Relaxed crystal structures

TlBi2Cl7 (P-1), relaxed in r2SCAN+rVV10:
{"group": "P-1", "cell": {"a": 6.845, "b": 8.696, "c": 10.667, "alpha": 75.37, "beta": 72.24, "gamma": 73.33}, "sites": [["Tl", "2i", 0.0747, 0.1651, 0.1281], ["Bi", "2i", 0.3181, 0.6293, 0.1637], ["Bi", "2i", 0.4214, 0.2539, 0.53], ["Cl", "2i", 0.0873, 0.2464, 0.8026], ["Cl", "2i", 0.1738, 0.3479, 0.3613], ["Cl", "2i", 0.2556, 0.4892, 0.9865], ["Cl", "2i", 0.2776, 0.8497, 0.3259], ["Cl", "2i", 0.3027, 0.9467, 0.6231], ["Cl", "2i", 0.3595, 0.8709, 0.969], ["Cl", "2i", 0.3527, 0.5462, 0.6485]]}

BiCl3 (Pnma), relaxed in r2SCAN+rVV10:
{"group": "Pnma", "cell": {"a": 7.526, "b": 8.826, "c": 6.257}, "sites": [["Bi", "4c", 0.93, 0.25, 0.9856], ["Cl", "4c", 0.0456, 0.25, 0.3638], ["Cl", "8d", 0.1757, 0.0619, 0.857]]}

Cs3Bi2Cl9 (P-3m1), relaxed in r2SCAN+rVV10:
{"group": "P-3m1", "cell": {"a": 7.548, "c": 9.37}, "sites": [["Cs", "1a", 0, 0, 0], ["Cs", "2d", "1/3", "2/3", 0.6611], ["Bi", "2d", "1/3", "2/3", 0.1916], ["Cl", "3e", 0.5, 0, 0], ["Cl", "6i", 0.1663, 0.8337, 0.339]]}

Cs2BiCl4F (P4/mmm), relaxed in r2SCAN+rVV10:
{"group": "P4/mmm", "cell": {"a": 7.76, "c": 4.574}, "sites": [["Cs", "2e", 0, 0.5, 0.5], ["Bi", "1a", 0, 0, 0], ["Cl", "4j", 0.2461, 0.2461, 0], ["F", "1b", 0, 0, 0.5]]}

Cs2KBiCl6 (P21/c), relaxed in r2SCAN+rVV10:
{"group": "P2_1/n", "cell": {"a": 7.665, "b": 8.045, "c": 11.225, "beta": 90.22}, "sites": [["Bi", "2a", 0, 0, 0], ["K", "2d", 0, 0, 0.5], ["Cs", "4e", 0.5184, 0.9396, 0.251], ["Cl", "4e", 0.0658, 0.0094, 0.2369], ["Cl", "4e", 0.7088, 0.1849, 0.0342], ["Cl", "4e", 0.183, 0.2844, 0.9661]]}

Cs2NaBiCl6 (P-3m1), relaxed in r2SCAN+rVV10:
{"group": "P-3m1", "cell": {"a": 7.379, "c": 6.606}, "sites": [["Bi", "1a", 0, 0, 0], ["Na", "1b", 0, 0, 0.5], ["Cs", "2d", "1/3", "2/3", 0.749], ["Cl", "6i", 0.1701, 0.8299, 0.2448]]}

Rb2BiCl4F (Cmcm), relaxed in r2SCAN+rVV10:
{"group": "Cmcm", "cell": {"a": 10.528, "b": 10.644, "c": 8.889}, "sites": [["Rb", "8g", 0.2308, 0.2483, 0.25], ["Bi", "4a", 0, 0, 0], ["Cl", "8e", 0.2554, 0, 0], ["Cl", "8f", 0, 0.251, 0.5339], ["F", "4c", 0, 0.0499, 0.25]]}

Cs4Bi2CdCl12 (R-3m), relaxed in r2SCAN+rVV10:
{"group": "R-3m", "cell": {"a": 7.526, "c": 36.983}, "sites": [["Cd", "3a", 0, 0, 0], ["Bi", "6c", 0, 0, 0.2454], ["Cs", "6c", 0, 0, 0.1258], ["Cs", "6c", 0, 0, 0.3767], ["Cl", "18h", 0.8376, 0.1624, 0.0406], ["Cl", "18h", 0.5007, 0.4993, 0.126]]}
